Relaxed structures from a DFT study of the reaction Ge (adatom) + Si (top layer) → Ge (top layer) + Si (adatom) (incorporation of an adatom) on clean Si(001)-2×1

They can include metastable forms and reference structures, such as a clean host or a free molecule. Learned potentials proposed many of the starting structures, and made any amorphous part.

A slab (GeH32Si112), relaxed in r2SCAN+rVV10 with the first 64 atoms held:
145
Lattice="15.3748 0 0 0 15.3748 0 0 0 25" pbc="T T F"
H 1.922 0.789 6
H 5.766 0.789 6
H 9.609 0.789 6
H 13.453 0.789 6
H 1.922 3.055 6
H 5.766 3.055 6
H 9.609 3.055 6
H 13.453 3.055 6
H 1.922 4.633 6
H 5.766 4.633 6
H 9.609 4.633 6
H 13.453 4.633 6
H 1.922 6.899 6
H 5.766 6.899 6
H 9.609 6.899 6
H 13.453 6.899 6
H 1.922 8.476 6
H 5.766 8.476 6
H 9.609 8.476 6
H 13.453 8.476 6
H 1.922 10.742 6
H 5.766 10.742 6
H 9.609 10.742 6
H 13.453 10.742 6
H 1.922 12.32 6
H 5.766 12.32 6
H 9.609 12.32 6
H 13.453 12.32 6
H 1.922 14.586 6
H 5.766 14.586 6
H 9.609 14.586 6
H 13.453 14.586 6
Si 1.922 1.922 6.968
Si 5.766 1.922 6.968
Si 9.609 1.922 6.968
Si 13.453 1.922 6.968
Si 1.922 5.766 6.968
Si 5.766 5.766 6.968
Si 9.609 5.766 6.968
Si 13.453 5.766 6.968
Si 1.922 9.609 6.968
Si 5.766 9.609 6.968
Si 9.609 9.609 6.968
Si 13.453 9.609 6.968
Si 1.922 13.453 6.968
Si 5.766 13.453 6.968
Si 9.609 13.453 6.968
Si 13.453 13.453 6.968
Si 0 1.922 8.327
Si 3.844 1.922 8.327
Si 7.687 1.922 8.327
Si 11.531 1.922 8.327
Si 0 5.766 8.327
Si 3.844 5.766 8.327
Si 7.687 5.766 8.327
Si 11.531 5.766 8.327
Si 0 9.609 8.327
Si 3.844 9.609 8.327
Si 7.687 9.609 8.327
Si 11.531 9.609 8.327
Si 0 13.453 8.327
Si 3.844 13.453 8.327
Si 7.687 13.453 8.327
Si 11.531 13.453 8.327
Si 3.851 0.004 9.678
Si 7.621 0 9.684
Si 15.323 0.01 9.663
Si 3.905 3.844 9.68
Si 7.687 3.842 9.703
Si 11.584 3.842 9.697
Si 15.345 3.838 9.697
Si 3.862 7.686 9.681
Si 7.639 7.695 9.695
Si 11.551 7.692 9.69
Si 15.312 7.688 9.682
Si 0.003 11.521 9.663
Si 3.903 11.53 9.673
Si 7.669 11.527 9.685
Si 11.584 11.53 9.679
Si 11.535 15.371 9.689
Si 1.886 0.004 10.938
Si 1.95 3.84 10.939
Si 1.894 7.683 10.936
Si 1.955 11.531 10.939
Si 9.565 0.012 10.963
Si 9.65 3.831 10.998
Si 9.597 7.703 10.973
Si 9.632 11.539 10.955
Si 5.721 0.016 11.126
Si 13.444 0.03 11.098
Si 5.79 3.847 11.136
Si 5.737 7.683 11.137
Si 13.426 7.679 11.146
Si 5.782 11.533 11.125
Si 13.502 11.502 11.085
Si 13.463 3.817 11.168
Si 1.914 1.921 12.272
Si 9.631 1.901 12.339
Si 1.924 5.763 12.264
Si 9.613 5.784 12.304
Si 1.926 9.606 12.259
Si 9.631 9.641 12.317
Si 1.902 13.455 12.262
Si 9.53 13.452 12.283
Si 13.529 13.447 12.403
Si 5.758 1.931 12.545
Si 5.77 5.765 12.55
Si 5.745 9.612 12.53
Si 13.479 9.614 12.54
Si 5.709 13.462 12.511
Si 13.415 1.889 12.598
Si 13.457 5.756 12.554
Si 11.506 13.453 13.555
Si 0.095 1.801 13.806
Si 7.771 1.814 13.809
Si 3.733 2.032 13.803
Si 3.74 5.659 13.799
Si 11.447 5.651 13.832
Si 0.113 5.864 13.799
Si 7.788 5.874 13.817
Si 0.12 9.494 13.797
Si 7.76 9.518 13.793
Si 3.731 9.722 13.801
Si 11.486 9.71 13.85
Si 3.71 13.356 13.789
Si 0.08 13.558 13.793
Si 7.687 13.634 13.798
Si 11.393 1.854 13.909
Si 2.835 0.009 14.535
Si 0.987 3.829 14.536
Si 8.657 3.833 14.53
Si 2.854 7.688 14.533
Si 0.978 11.535 14.523
Si 8.491 11.597 14.478
Si 10.575 7.678 14.598
Si 10.787 11.683 15.022
Si 10.591 15.219 14.994
Si 10.871 3.797 15.22
Si 8.211 0.009 15.3
Si 3.212 3.846 15.258
Si 0.63 7.68 15.261
Si 3.202 11.542 15.254
Si 0.606 15.363 15.263
Ge 8.268 7.708 15.401
Si 11.989 13.548 15.907

A slab (GeH32Si112), relaxed in r2SCAN+rVV10 with the first 64 atoms held:
145
Lattice="15.3748 0 0 0 15.3748 0 0 0 25" pbc="T T F"
H 1.922 0.789 6
H 5.766 0.789 6
H 9.609 0.789 6
H 13.453 0.789 6
H 1.922 3.055 6
H 5.766 3.055 6
H 9.609 3.055 6
H 13.453 3.055 6
H 1.922 4.633 6
H 5.766 4.633 6
H 9.609 4.633 6
H 13.453 4.633 6
H 1.922 6.899 6
H 5.766 6.899 6
H 9.609 6.899 6
H 13.453 6.899 6
H 1.922 8.476 6
H 5.766 8.476 6
H 9.609 8.476 6
H 13.453 8.476 6
H 1.922 10.742 6
H 5.766 10.742 6
H 9.609 10.742 6
H 13.453 10.742 6
H 1.922 12.32 6
H 5.766 12.32 6
H 9.609 12.32 6
H 13.453 12.32 6
H 1.922 14.586 6
H 5.766 14.586 6
H 9.609 14.586 6
H 13.453 14.586 6
Si 1.922 1.922 6.968
Si 5.766 1.922 6.968
Si 9.609 1.922 6.968
Si 13.453 1.922 6.968
Si 1.922 5.766 6.968
Si 5.766 5.766 6.968
Si 9.609 5.766 6.968
Si 13.453 5.766 6.968
Si 1.922 9.609 6.968
Si 5.766 9.609 6.968
Si 9.609 9.609 6.968
Si 13.453 9.609 6.968
Si 1.922 13.453 6.968
Si 5.766 13.453 6.968
Si 9.609 13.453 6.968
Si 13.453 13.453 6.968
Si 0 1.922 8.327
Si 3.844 1.922 8.327
Si 7.687 1.922 8.327
Si 11.531 1.922 8.327
Si 0 5.766 8.327
Si 3.844 5.766 8.327
Si 7.687 5.766 8.327
Si 11.531 5.766 8.327
Si 0 9.609 8.327
Si 3.844 9.609 8.327
Si 7.687 9.609 8.327
Si 11.531 9.609 8.327
Si 0 13.453 8.327
Si 3.844 13.453 8.327
Si 7.687 13.453 8.327
Si 11.531 13.453 8.327
Si 7.682 0.003 9.688
Si 11.597 0 9.684
Si 7.634 3.844 9.678
Si 11.551 3.847 9.683
Si 15.315 3.845 9.674
Si 3.84 3.854 9.663
Si 3.909 7.687 9.685
Si 7.67 7.681 9.692
Si 11.577 7.679 9.698
Si 15.357 7.689 9.681
Si 3.873 11.537 9.696
Si 7.634 11.533 9.695
Si 11.535 11.534 9.7
Si 15.314 11.53 9.68
Si 3.894 15.364 9.662
Si 15.366 15.371 9.678
Si 1.889 3.844 10.939
Si 9.588 3.828 10.95
Si 1.951 7.692 10.937
Si 1.894 11.535 10.94
Si 1.956 15.371 10.938
Si 9.621 7.664 10.982
Si 9.572 11.55 10.988
Si 9.652 15.36 10.962
Si 13.435 3.844 11.127
Si 5.716 3.874 11.084
Si 13.481 7.693 11.138
Si 13.429 11.529 11.136
Si 5.772 15.345 11.096
Si 13.496 15.36 11.127
Si 5.796 7.695 11.152
Si 5.755 11.558 11.166
Si 1.941 1.921 12.262
Si 9.683 1.918 12.28
Si 9.583 5.716 12.32
Si 1.917 5.769 12.26
Si 1.922 9.612 12.266
Si 9.603 9.601 12.292
Si 1.93 13.454 12.272
Si 9.585 13.473 12.337
Si 5.688 1.928 12.4
Si 13.508 1.914 12.511
Si 5.74 5.757 12.546
Si 13.474 5.766 12.534
Si 13.462 13.444 12.545
Si 5.763 9.623 12.558
Si 13.451 9.61 12.551
Si 5.802 13.487 12.596
Si 7.709 1.916 13.554
Si 3.763 1.818 13.792
Si 11.526 1.755 13.79
Si 0.133 2.02 13.79
Si 0.114 5.654 13.804
Si 3.723 5.881 13.799
Si 11.459 5.869 13.801
Si 3.733 9.513 13.802
Si 11.425 9.501 13.809
Si 0.106 9.717 13.802
Si 7.783 9.77 13.815
Si 0.111 13.344 13.804
Si 3.749 13.575 13.806
Si 11.448 13.559 13.807
Si 7.734 5.623 13.85
Si 7.823 13.527 13.907
Si 2.865 3.84 14.524
Si 10.723 3.788 14.497
Si 0.992 7.688 14.536
Si 2.859 11.547 14.539
Si 10.552 11.545 14.536
Si 1.011 15.367 14.533
Ge 8.645 7.697 14.651
Si 8.622 0.152 14.991
Si 8.426 3.673 15.034
Si 8.338 11.594 15.224
Si 3.239 0.014 15.262
Si 0.641 3.832 15.255
Si 3.216 7.696 15.263
Si 10.962 7.677 15.28
Si 0.635 11.531 15.26
Si 11.002 15.372 15.287
Si 7.217 1.812 15.904

A slab (GeH32Si112), relaxed in r2SCAN+rVV10 with the first 64 atoms held:
145
Lattice="15.3748 0 0 0 15.3748 0 0 0 25" pbc="T T F"
H 1.922 0.789 6
H 5.766 0.789 6
H 9.609 0.789 6
H 13.453 0.789 6
H 1.922 3.055 6
H 5.766 3.055 6
H 9.609 3.055 6
H 13.453 3.055 6
H 1.922 4.633 6
H 5.766 4.633 6
H 9.609 4.633 6
H 13.453 4.633 6
H 1.922 6.899 6
H 5.766 6.899 6
H 9.609 6.899 6
H 13.453 6.899 6
H 1.922 8.476 6
H 5.766 8.476 6
H 9.609 8.476 6
H 13.453 8.476 6
H 1.922 10.742 6
H 5.766 10.742 6
H 9.609 10.742 6
H 13.453 10.742 6
H 1.922 12.32 6
H 5.766 12.32 6
H 9.609 12.32 6
H 13.453 12.32 6
H 1.922 14.586 6
H 5.766 14.586 6
H 9.609 14.586 6
H 13.453 14.586 6
Si 1.922 1.922 6.968
Si 5.766 1.922 6.968
Si 9.609 1.922 6.968
Si 13.453 1.922 6.968
Si 1.922 5.766 6.968
Si 5.766 5.766 6.968
Si 9.609 5.766 6.968
Si 13.453 5.766 6.968
Si 1.922 9.609 6.968
Si 5.766 9.609 6.968
Si 9.609 9.609 6.968
Si 13.453 9.609 6.968
Si 1.922 13.453 6.968
Si 5.766 13.453 6.968
Si 9.609 13.453 6.968
Si 13.453 13.453 6.968
Si 0 1.922 8.327
Si 3.844 1.922 8.327
Si 7.687 1.922 8.327
Si 11.531 1.922 8.327
Si 0 5.766 8.327
Si 3.844 5.766 8.327
Si 7.687 5.766 8.327
Si 11.531 5.766 8.327
Si 0 9.609 8.327
Si 3.844 9.609 8.327
Si 7.687 9.609 8.327
Si 11.531 9.609 8.327
Si 0 13.453 8.327
Si 3.844 13.453 8.327
Si 7.687 13.453 8.327
Si 11.531 13.453 8.327
Si 3.84 0.011 9.663
Si 7.632 -0.001 9.677
Si 11.55 0.003 9.682
Si 15.314 0.002 9.675
Si 3.908 3.842 9.683
Si 7.671 3.839 9.695
Si 11.576 3.837 9.7
Si 15.358 3.845 9.68
Si 3.875 7.692 9.697
Si 7.629 7.69 9.691
Si 11.536 7.691 9.698
Si 15.316 7.686 9.679
Si 3.894 11.521 9.661
Si 7.685 11.532 9.692
Si 11.595 11.529 9.688
Si 15.367 11.528 9.678
Si 1.889 0.001 10.939
Si 1.951 3.848 10.937
Si 1.895 7.691 10.939
Si 1.957 11.528 10.938
Si 9.587 15.356 10.947
Si 9.622 3.828 10.991
Si 9.569 7.707 10.977
Si 9.653 11.506 10.975
Si 5.716 0.032 11.086
Si 13.434 0.001 11.128
Si 13.482 3.849 11.135
Si 5.793 3.851 11.147
Si 13.431 7.685 11.133
Si 5.772 11.501 11.095
Si 13.497 11.518 11.126
Si 5.756 7.712 11.17
Si 1.918 1.925 12.26
Si 9.579 1.869 12.318
Si 1.922 5.768 12.264
Si 9.59 5.772 12.294
Si 1.931 9.61 12.271
Si 9.576 9.612 12.348
Si 9.679 13.448 12.281
Si 1.941 13.452 12.262
Si 5.687 13.459 12.399
Si 5.743 1.917 12.547
Si 13.476 1.925 12.534
Si 13.456 5.767 12.545
Si 13.468 9.6 12.539
Si 13.509 13.446 12.512
Si 5.768 5.772 12.556
Si 5.805 9.645 12.596
Si 7.706 13.46 13.556
Si 0.115 1.811 13.805
Si 3.724 2.038 13.8
Si 11.457 2.021 13.795
Si 3.736 5.667 13.799
Si 11.426 5.688 13.795
Si 0.108 5.873 13.801
Si 7.776 5.896 13.836
Si 0.114 9.501 13.802
Si 3.752 9.731 13.803
Si 11.458 9.704 13.807
Si 3.763 13.35 13.793
Si 11.524 13.294 13.788
Si 0.133 13.552 13.79
Si 7.735 1.806 13.861
Si 7.815 9.672 13.918
Si 0.993 3.845 14.536
Si 2.863 7.702 14.536
Si 1.013 11.524 14.532
Si 10.729 15.322 14.518
Si 2.865 15.372 14.525
Si 8.65 3.855 14.552
Si 10.557 7.712 14.568
Si 8.612 11.683 14.98
Si 8.427 15.215 15.038
Si 10.882 3.847 15.211
Si 3.217 3.853 15.262
Si 0.637 7.687 15.259
Si 3.241 11.544 15.261
Si 10.995 11.526 15.271
Si 0.64 15.364 15.257
Ge 8.277 7.737 15.41
Si 7.222 13.348 15.907

A slab (GeH32Si112), relaxed in r2SCAN+rVV10 with the first 64 atoms held:
145
Lattice="15.3748 0 0 0 15.3748 0 0 0 25" pbc="T T F"
H 1.922 0.789 6
H 5.766 0.789 6
H 9.609 0.789 6
H 13.453 0.789 6
H 1.922 3.055 6
H 5.766 3.055 6
H 9.609 3.055 6
H 13.453 3.055 6
H 1.922 4.633 6
H 5.766 4.633 6
H 9.609 4.633 6
H 13.453 4.633 6
H 1.922 6.899 6
H 5.766 6.899 6
H 9.609 6.899 6
H 13.453 6.899 6
H 1.922 8.476 6
H 5.766 8.476 6
H 9.609 8.476 6
H 13.453 8.476 6
H 1.922 10.742 6
H 5.766 10.742 6
H 9.609 10.742 6
H 13.453 10.742 6
H 1.922 12.32 6
H 5.766 12.32 6
H 9.609 12.32 6
H 13.453 12.32 6
H 1.922 14.586 6
H 5.766 14.586 6
H 9.609 14.586 6
H 13.453 14.586 6
Si 1.922 1.922 6.968
Si 5.766 1.922 6.968
Si 9.609 1.922 6.968
Si 13.453 1.922 6.968
Si 1.922 5.766 6.968
Si 5.766 5.766 6.968
Si 9.609 5.766 6.968
Si 13.453 5.766 6.968
Si 1.922 9.609 6.968
Si 5.766 9.609 6.968
Si 9.609 9.609 6.968
Si 13.453 9.609 6.968
Si 1.922 13.453 6.968
Si 5.766 13.453 6.968
Si 9.609 13.453 6.968
Si 13.453 13.453 6.968
Si 0 1.922 8.327
Si 3.844 1.922 8.327
Si 7.687 1.922 8.327
Si 11.531 1.922 8.327
Si 0 5.766 8.327
Si 3.844 5.766 8.327
Si 7.687 5.766 8.327
Si 11.531 5.766 8.327
Si 0 9.609 8.327
Si 3.844 9.609 8.327
Si 7.687 9.609 8.327
Si 11.531 9.609 8.327
Si 0 13.453 8.327
Si 3.844 13.453 8.327
Si 7.687 13.453 8.327
Si 11.531 13.453 8.327
Si 3.856 0.002 9.691
Si 11.555 0.001 9.69
Si 15.318 0.002 9.689
Si 3.898 3.846 9.687
Si 7.674 3.843 9.681
Si 11.582 3.84 9.674
Si 15.362 3.843 9.686
Si 3.866 7.686 9.684
Si 7.619 7.688 9.681
Si 11.544 7.69 9.682
Si 15.32 7.688 9.681
Si 3.906 11.531 9.68
Si 7.668 11.527 9.692
Si 11.588 11.531 9.683
Si 15.356 11.534 9.679
Si 7.628 15.372 9.676
Si 9.638 3.849 10.949
Si 1.9 7.688 10.943
Si 9.575 7.687 10.937
Si 1.948 11.539 10.933
Si 9.581 15.373 10.937
Si 1.89 0.018 10.965
Si 1.945 3.862 10.963
Si 9.638 11.521 10.952
Si 5.797 3.83 11.126
Si 13.47 3.821 11.112
Si 5.738 7.68 11.147
Si 13.428 7.69 11.126
Si 5.786 11.52 11.148
Si 13.48 11.542 11.132
Si 5.745 15.364 11.131
Si 13.436 0.005 11.153
Si 1.953 9.614 12.249
Si 1.938 1.946 12.302
Si 9.616 1.919 12.267
Si 1.948 5.788 12.29
Si 9.596 5.776 12.276
Si 9.598 9.595 12.282
Si 1.935 13.456 12.275
Si 9.611 13.452 12.268
Si 5.783 1.906 12.529
Si 5.769 5.741 12.532
Si 13.414 5.743 12.488
Si 13.444 9.617 12.53
Si 5.771 13.448 12.547
Si 13.47 1.932 12.565
Si 5.746 9.601 12.566
Si 13.461 13.454 12.556
Si 0.043 5.811 13.738
Si 7.799 1.802 13.798
Si 0.123 1.877 13.845
Si 3.784 2.037 13.803
Si 11.432 2.03 13.802
Si 3.755 5.681 13.793
Si 11.427 5.662 13.792
Si 7.777 5.861 13.804
Si 7.776 9.499 13.815
Si 0.119 9.615 13.751
Si 3.695 9.695 13.813
Si 11.433 9.708 13.804
Si 3.751 13.347 13.809
Si 11.428 13.345 13.802
Si 0.116 13.58 13.812
Si 7.796 13.558 13.803
Si 2.895 0.018 14.526
Si 10.545 0.001 14.538
Si 8.67 3.838 14.518
Si 8.673 11.523 14.523
Si 1.057 3.892 14.607
Si 10.57 7.684 14.557
Si 1.052 11.586 14.563
Si 0.607 7.684 15.007
Si 3.235 7.667 14.959
Si 0.67 0.027 15.243
Si 10.895 3.848 15.251
Si 3.31 3.863 15.297
Si 3.267 11.529 15.284
Si 10.897 11.527 15.254
Si 8.321 15.37 15.262
Ge 8.272 7.677 15.407
Si 1.95 6.595 16.52
